Relaxed surfaces of BaVTeO6 (P-31c)

Miller indices refer to the conventional cell with roughly a = 5.3 Å, c = 11.6 Å. A slab's termination, or an adsorbate's site, needn't be the most stable one. Unless it was free, the lattice is the bulk crystal's, which may come from another functional.

A (10-12) slab with CH3 added as an adsorbate (8 Ba, 1 C, 3 H, 48 O, 8 Te and 8 V atoms, net moment 1 μB), relaxed in r2SCAN+U with the first 22 atoms held:
76
Lattice="5.2032 0 0 0 14.5755 0 0 0 28.6154" pbc="T T F"
O 3.038 2.501 6.558
O 0.368 9.868 6.681
O 4.213 5.071 6.768
O 1.548 12.47 6.783
O 1.652 5.699 7.291
Te 2.689 4.065 7.417
V 0.103 11.341 7.394
O 4.214 13.039 7.416
Ba 5.156 0.916 7.721
Ba 2.556 8.473 7.718
O 1.019 3.466 8.175
O 3.582 10.778 8.248
V 0.09 5.141 8.254
Te 2.641 12.45 8.333
O 4.69 7.008 8.733
O 2.147 14.306 8.794
O 3.644 4.118 9.009
O 1.074 11.441 8.988
O 0.649 5.301 10.058
O 1.612 8.096 10.146
O 4.24 0.846 10.212
O 3.198 12.629 10.199
Te 0.039 7.072 10.574
V 2.653 14.378 10.656
O 4.213 8.669 10.931
O 1.615 1.437 10.996
Ba 5.167 11.195 11.346
Ba 2.543 3.933 11.456
O 3.72 6.359 11.521
O 1.082 13.703 11.586
V 2.647 7.98 11.83
Te 0.046 0.736 11.859
O 1.098 6.901 12.202
O 3.693 14.264 12.298
O 4.681 2.514 12.401
O 2.082 9.739 12.359
O 0.531 0.764 13.741
O 3.133 7.991 13.695
O 4.164 10.805 13.798
O 1.507 3.575 13.9
Te 2.585 9.781 14.242
V 5.157 2.519 14.273
O 1.597 11.409 14.534
O 4.089 4.137 14.583
Ba 0.05 6.577 14.687
Ba 2.598 13.886 14.694
O 1.004 9.07 15.107
O 3.59 1.825 15.161
V 5.194 10.683 15.408
Te 2.564 3.432 15.533
O 3.56 9.657 15.899
O 4.561 12.526 15.931
O 0.997 2.376 15.953
O 1.94 5.181 16.022
O 4.156 6.457 17.152
O 1.566 13.578 17.255
O 3.133 3.464 17.365
O 0.502 10.833 17.387
Te 5.136 12.629 17.72
V 2.519 5.39 17.859
O 1.562 7.057 18.004
O 4.293 14.342 17.991
Ba 2.735 9.432 18.287
Ba 0.078 2.243 18.354
O 0.937 4.79 18.833
Te 5.1 6.421 18.76
O 3.639 12.076 18.797
V 2.598 13.767 18.789
O 3.612 5.374 19.389
O 1.065 12.614 19.468
O 2.268 0.556 19.634
O 4.742 7.998 19.619
C 0.523 12.72 20.781
H 5.157 13.646 20.897
H 5.085 11.864 20.987
H 1.357 12.733 21.484

A (10-12) slab with CH3 added as an adsorbate (8 Ba, 1 C, 3 H, 48 O, 8 Te and 8 V atoms, net moment 0.3 μB), relaxed in r2SCAN+U with the first 22 atoms held:
76
Lattice="5.2032 0 0 0 14.5755 0 0 0 28.6154" pbc="T T F"
O 3.038 2.501 6.558
O 0.368 9.868 6.681
O 4.213 5.071 6.768
O 1.548 12.47 6.783
O 1.652 5.699 7.291
Te 2.689 4.065 7.417
V 0.103 11.341 7.394
O 4.214 13.039 7.416
Ba 5.156 0.916 7.721
Ba 2.556 8.473 7.718
O 1.019 3.466 8.175
O 3.582 10.778 8.248
V 0.09 5.141 8.254
Te 2.641 12.45 8.333
O 4.69 7.008 8.733
O 2.147 14.306 8.794
O 3.644 4.118 9.009
O 1.074 11.441 8.988
O 0.649 5.301 10.058
O 1.612 8.096 10.146
O 4.24 0.846 10.212
O 3.198 12.629 10.199
Te 0.037 7.072 10.575
V 2.655 14.378 10.655
O 4.211 8.672 10.929
O 1.617 1.431 10.994
Ba 5.154 11.205 11.348
Ba 2.55 3.922 11.455
O 3.714 6.366 11.523
O 1.08 13.694 11.573
V 2.644 7.982 11.827
Te 0.049 0.726 11.857
O 1.093 6.912 12.206
O 3.695 14.254 12.293
O 4.681 2.502 12.391
O 2.076 9.751 12.359
O 0.538 0.75 13.734
O 3.136 8.012 13.701
O 4.123 10.864 13.824
O 1.509 3.562 13.874
Te 2.573 9.79 14.235
V 5.158 2.512 14.262
O 1.531 11.4 14.524
O 4.092 4.13 14.562
Ba 0.047 6.574 14.718
Ba 2.641 13.888 14.713
O 3.592 1.821 15.149
O 1.01 9.099 15.124
Te 2.56 3.432 15.512
V 5.177 10.729 15.455
O 0.997 2.362 15.924
O 3.597 9.683 15.884
O 4.65 12.509 15.949
O 1.927 5.168 15.992
O 4.141 6.434 17.152
O 1.62 13.615 17.209
O 3.123 3.442 17.342
O 0.504 10.785 17.322
Te 0.012 12.619 17.804
V 2.501 5.37 17.861
O 1.536 7.028 18.009
O 4.296 14.293 18.045
Ba 0.017 2.209 18.285
Ba 2.704 9.392 18.348
O 3.604 11.975 18.689
O 0.902 4.745 18.816
Te 5.075 6.381 18.767
V 2.584 13.564 18.772
O 3.588 5.338 19.399
O 1.059 12.578 19.4
O 4.717 7.966 19.616
O 2.301 0.5 19.796
C 1.597 0.587 21.019
H 0.693 14.543 20.996
H 1.328 1.634 21.214
H 2.22 0.256 21.856

A (10-12) slab with CH3 added as an adsorbate (8 Ba, 1 C, 3 H, 48 O, 8 Te and 8 V atoms, net moment 1 μB), relaxed in r2SCAN+U with the first 22 atoms held:
76
Lattice="5.2032 0 0 0 14.5755 0 0 0 28.6154" pbc="T T F"
O 3.038 2.501 6.558
O 0.368 9.868 6.681
O 4.213 5.071 6.768
O 1.548 12.47 6.783
O 1.652 5.699 7.291
Te 2.689 4.065 7.417
V 0.103 11.341 7.394
O 4.214 13.039 7.416
Ba 5.156 0.916 7.721
Ba 2.556 8.473 7.718
O 1.019 3.466 8.175
O 3.582 10.778 8.248
V 0.09 5.141 8.254
Te 2.641 12.45 8.333
O 4.69 7.008 8.733
O 2.147 14.306 8.794
O 3.644 4.118 9.009
O 1.074 11.441 8.988
O 0.649 5.301 10.058
O 1.612 8.096 10.146
O 4.24 0.846 10.212
O 3.198 12.629 10.199
Te 0.036 7.071 10.574
V 2.655 14.379 10.657
O 4.211 8.67 10.933
O 1.616 1.435 10.992
Ba 5.158 11.212 11.355
Ba 2.546 3.923 11.452
O 3.716 6.362 11.523
O 1.083 13.702 11.581
V 2.643 7.977 11.823
Te 0.049 0.734 11.86
O 1.094 6.9 12.2
O 3.697 14.261 12.295
O 4.684 2.515 12.391
O 2.058 9.733 12.361
O 0.538 0.772 13.739
O 3.118 7.992 13.7
O 4.113 10.821 13.811
O 1.506 3.593 13.877
Te 2.555 9.771 14.238
V 5.162 2.533 14.261
O 1.526 11.382 14.529
O 4.088 4.16 14.554
Ba 0.036 6.572 14.666
Ba 2.649 13.903 14.738
O 0.991 9.075 15.12
O 3.599 1.858 15.158
V 5.155 10.71 15.446
Te 2.563 3.467 15.514
O 1.007 2.401 15.928
O 3.575 9.654 15.887
O 4.61 12.461 15.913
O 1.926 5.214 15.979
O 1.53 13.67 17.127
O 4.232 6.354 17.232
O 0.447 10.783 17.326
O 3.14 3.5 17.351
V 2.536 5.376 17.831
Te 5.172 12.65 17.775
O 4.222 14.318 17.855
O 1.643 7.109 18.051
Ba 0.077 2.051 18.293
Ba 2.694 9.646 18.359
O 3.604 12.072 18.715
V 2.507 13.764 18.72
Te 0.01 6.483 18.79
O 0.911 4.821 18.951
O 1.066 12.623 19.324
O 2.239 0.65 19.455
O 3.608 5.419 19.537
O 4.745 7.988 19.704
C 3.357 5.221 20.92
H 2.584 4.459 21.008
H 4.267 4.883 21.424
H 3.015 6.15 21.386

A (10-12) slab with CH3 added as an adsorbate (8 Ba, 1 C, 3 H, 48 O, 8 Te and 8 V atoms, net moment 1 μB), relaxed in r2SCAN+U with the first 22 atoms held:
76
Lattice="5.2032 0 0 0 14.5755 0 0 0 28.6154" pbc="T T F"
O 3.038 2.501 6.558
O 0.368 9.868 6.681
O 4.213 5.071 6.768
O 1.548 12.47 6.783
O 1.652 5.699 7.291
Te 2.689 4.065 7.417
V 0.103 11.341 7.394
O 4.214 13.039 7.416
Ba 5.156 0.916 7.721
Ba 2.556 8.473 7.718
O 1.019 3.466 8.175
O 3.582 10.778 8.248
V 0.09 5.141 8.254
Te 2.641 12.45 8.333
O 4.69 7.008 8.733
O 2.147 14.306 8.794
O 3.644 4.118 9.009
O 1.074 11.441 8.988
O 0.649 5.301 10.058
O 1.612 8.096 10.146
O 4.24 0.846 10.212
O 3.198 12.629 10.199
Te 0.035 7.071 10.574
V 2.657 14.378 10.656
O 4.211 8.67 10.932
O 1.618 1.436 10.989
Ba 5.159 11.21 11.356
Ba 2.546 3.924 11.452
O 3.712 6.362 11.518
O 1.085 13.701 11.581
V 2.641 7.977 11.823
Te 0.053 0.734 11.858
O 1.087 6.903 12.205
O 3.701 14.261 12.293
O 4.688 2.517 12.389
O 2.064 9.734 12.36
O 0.547 0.775 13.735
O 3.118 7.989 13.699
O 4.118 10.823 13.811
O 1.502 3.596 13.882
Te 2.56 9.772 14.239
V 5.162 2.528 14.257
O 1.532 11.382 14.53
O 4.083 4.161 14.557
Ba 0.029 6.589 14.685
Ba 2.653 13.887 14.729
O 3.593 1.841 15.127
O 0.996 9.076 15.115
Te 2.566 3.44 15.509
V 5.16 10.711 15.45
O 1.003 2.392 15.936
O 3.584 9.65 15.886
O 4.618 12.463 15.907
O 1.898 5.2 16.006
O 1.547 13.671 17.111
O 3.184 3.495 17.33
O 4.198 6.378 17.277
O 0.455 10.795 17.326
V 2.537 5.36 17.781
Te 5.185 12.664 17.768
O 4.241 14.336 17.835
O 1.623 7.194 18.048
Ba 0.07 2.062 18.332
Ba 2.712 9.649 18.373
O 3.617 12.098 18.712
V 2.522 13.782 18.703
Te 0.034 6.535 18.804
O 1.031 4.895 18.951
O 1.078 12.653 19.318
O 2.265 0.677 19.428
O 3.705 5.422 19.59
O 4.735 8.037 19.709
C 3.296 5.597 20.944
H 2.415 4.976 21.1
H 3.058 6.642 21.152
H 4.091 5.27 21.62

A (10-12) slab with CH3 added as an adsorbate (8 Ba, 1 C, 3 H, 48 O, 8 Te and 8 V atoms, net moment 1 μB), relaxed in r2SCAN+U with the first 22 atoms held:
76
Lattice="5.2032 0 0 0 14.5755 0 0 0 28.6154" pbc="T T F"
O 3.038 2.501 6.558
O 0.368 9.868 6.681
O 4.213 5.071 6.768
O 1.548 12.47 6.783
O 1.652 5.699 7.291
Te 2.689 4.065 7.417
V 0.103 11.341 7.394
O 4.214 13.039 7.416
Ba 5.156 0.916 7.721
Ba 2.556 8.473 7.718
O 1.019 3.466 8.175
O 3.582 10.778 8.248
V 0.09 5.141 8.254
Te 2.641 12.45 8.333
O 4.69 7.008 8.733
O 2.147 14.306 8.794
O 3.644 4.118 9.009
O 1.074 11.441 8.988
O 0.649 5.301 10.058
O 1.612 8.096 10.146
O 4.24 0.846 10.212
O 3.198 12.629 10.199
Te 0.03 7.071 10.577
V 2.657 14.38 10.659
O 4.206 8.667 10.923
O 1.617 1.435 10.983
Ba 5.167 11.201 11.335
Ba 2.548 3.923 11.435
O 3.687 6.353 11.483
O 1.083 13.706 11.589
V 2.634 7.955 11.807
Te 0.053 0.741 11.862
O 1.06 6.911 12.219
O 2.064 9.727 12.348
O 3.696 14.283 12.31
O 4.707 2.529 12.393
O 0.564 0.798 13.742
O 3.143 7.973 13.667
O 4.159 10.795 13.77
O 1.539 3.644 13.873
Te 2.6 9.756 14.201
V 5.202 2.558 14.261
O 4.14 4.184 14.53
O 1.576 11.37 14.525
Ba 5.195 6.629 14.838
Ba 2.651 13.928 14.774
O 1.071 9.065 15.149
O 3.634 1.891 15.164
V 5.196 10.699 15.413
Te 2.606 3.507 15.483
O 3.656 9.584 15.818
O 1.044 2.463 15.938
O 4.579 12.423 15.86
O 2.091 5.303 16
O 1.427 13.663 17.108
O 3.213 3.549 17.331
O 0.413 10.774 17.293
O 4.124 6.454 17.463
Te 5.075 12.617 17.744
O 4.102 14.271 17.775
V 2.538 5.257 17.888
Ba 2.595 9.494 18.166
Ba 0.024 1.973 18.325
O 1.525 7.024 18.303
O 0.951 4.602 18.532
O 3.495 12.009 18.641
V 2.414 13.715 18.692
Te 5.123 6.239 19.063
O 0.941 12.624 19.308
O 2.192 0.601 19.436
O 3.575 5.142 19.525
O 4.445 8.117 19.713
C 4.037 8.16 21.078
H 3.284 7.396 21.297
H 3.61 9.148 21.278
H 4.884 8.029 21.759

A (10-12) slab with CH3 added as an adsorbate (8 Ba, 1 C, 3 H, 48 O, 8 Te and 8 V atoms, net moment 1 μB), relaxed in r2SCAN+U with the first 22 atoms held:
76
Lattice="5.2032 0 0 0 14.5755 0 0 0 28.6154" pbc="T T F"
O 3.038 2.501 6.558
O 0.368 9.868 6.681
O 4.213 5.071 6.768
O 1.548 12.47 6.783
O 1.652 5.699 7.291
Te 2.689 4.065 7.417
V 0.103 11.341 7.394
O 4.214 13.039 7.416
Ba 5.156 0.916 7.721
Ba 2.556 8.473 7.718
O 1.019 3.466 8.175
O 3.582 10.778 8.248
V 0.09 5.141 8.254
Te 2.641 12.45 8.333
O 4.69 7.008 8.733
O 2.147 14.306 8.794
O 3.644 4.118 9.009
O 1.074 11.441 8.988
O 0.649 5.301 10.058
O 1.612 8.096 10.146
O 4.24 0.846 10.212
O 3.198 12.629 10.199
Te 0.03 7.07 10.577
V 2.658 14.381 10.66
O 4.207 8.665 10.926
O 1.617 1.436 10.976
Ba 5.177 11.2 11.332
Ba 2.538 3.927 11.434
O 3.687 6.349 11.477
O 1.085 13.712 11.6
V 2.635 7.946 11.81
Te 0.053 0.749 11.86
O 1.06 6.908 12.221
O 3.696 14.291 12.311
O 4.708 2.546 12.369
O 2.067 9.713 12.355
O 0.556 0.827 13.738
O 3.156 7.958 13.674
O 4.174 10.781 13.758
O 1.482 3.725 13.869
V 5.165 2.587 14.241
Te 2.62 9.744 14.202
O 4.104 4.218 14.513
O 1.592 11.365 14.511
Ba 2.63 13.949 14.764
Ba 0.04 6.601 14.855
O 3.581 1.927 15.092
O 1.097 9.065 15.173
V 0.015 10.715 15.398
Te 2.566 3.551 15.461
O 3.683 9.589 15.817
O 4.582 12.447 15.827
O 1.015 2.488 15.911
O 2.099 5.283 16.086
O 1.402 13.721 17.113
O 3.223 3.46 17.297
O 0.447 10.824 17.257
O 4.217 6.332 17.624
Te 5.059 12.641 17.715
O 4.071 14.285 17.756
V 2.642 5.072 18.103
Ba 2.563 9.481 18.129
Ba 0.064 1.958 18.316
O 1.788 6.859 18.379
O 1.001 4.55 18.599
O 3.483 12.005 18.602
V 2.401 13.714 18.692
Te 0.114 6.342 19.152
O 4.933 8.444 19.245
O 0.914 12.628 19.29
O 2.194 0.579 19.476
O 3.484 4.727 19.475
H 0.188 10.141 20.32
C 0.11 9.058 20.467
H 1.083 8.691 20.835
H 4.591 8.874 21.272

A (10-12) slab (8 Ba, 48 O, 8 Te and 8 V atoms), relaxed in r2SCAN+U with the first 22 atoms held:
72
Lattice="5.2032 0 0 0 14.5755 0 0 0 28.6154" pbc="T T F"
O 3.038 2.501 6.558
O 0.368 9.868 6.681
O 4.213 5.071 6.768
O 1.548 12.47 6.783
O 1.652 5.699 7.291
Te 2.689 4.065 7.417
V 0.103 11.341 7.394
O 4.214 13.039 7.416
Ba 5.156 0.916 7.721
Ba 2.556 8.473 7.718
O 1.019 3.466 8.175
O 3.582 10.778 8.248
V 0.09 5.141 8.254
Te 2.641 12.45 8.333
O 4.69 7.008 8.733
O 2.147 14.306 8.794
O 3.644 4.118 9.009
O 1.074 11.441 8.988
O 0.649 5.301 10.058
O 1.612 8.096 10.146
O 4.24 0.846 10.212
O 3.198 12.629 10.199
Te 0.031 7.072 10.581
V 2.662 14.382 10.653
O 4.206 8.67 10.934
O 1.625 1.433 10.978
Ba 5.161 11.198 11.326
Ba 2.542 3.939 11.464
O 3.691 6.362 11.497
O 1.1 13.708 11.607
V 2.632 7.958 11.828
Te 0.058 0.746 11.853
O 1.069 6.924 12.226
O 4.69 2.524 12.348
O 3.712 14.255 12.282
O 2.071 9.739 12.359
O 0.522 0.795 13.732
O 3.147 7.997 13.71
O 4.129 10.851 13.802
O 1.426 3.696 13.857
V 5.105 2.57 14.241
Te 2.577 9.767 14.22
O 4.043 4.172 14.468
O 1.533 11.389 14.494
Ba 2.596 13.927 14.604
O 3.49 1.874 15.013
Ba 5.183 6.528 14.965
O 1.009 9.1 15.142
Te 2.507 3.512 15.45
V 5.181 10.721 15.394
O 0.929 2.472 15.907
O 3.604 9.677 15.863
O 4.596 12.533 15.894
O 2.073 5.237 16.077
O 1.491 13.78 17.122
O 3.23 3.357 17.218
O 0.525 10.854 17.256
O 4.338 6.249 17.552
Te 5.123 12.599 17.733
O 4.165 14.279 17.961
V 2.667 4.981 18.16
Ba 2.614 9.371 18.325
Ba 5.172 2.235 18.413
O 1.93 6.786 18.432
O 1.153 4.424 18.648
O 3.536 12.043 18.649
V 2.476 13.733 18.6
O 5.084 8.492 19.048
Te 0.123 6.641 19.111
O 1.059 12.647 19.263
O 3.604 4.539 19.435
O 2.248 0.495 19.48
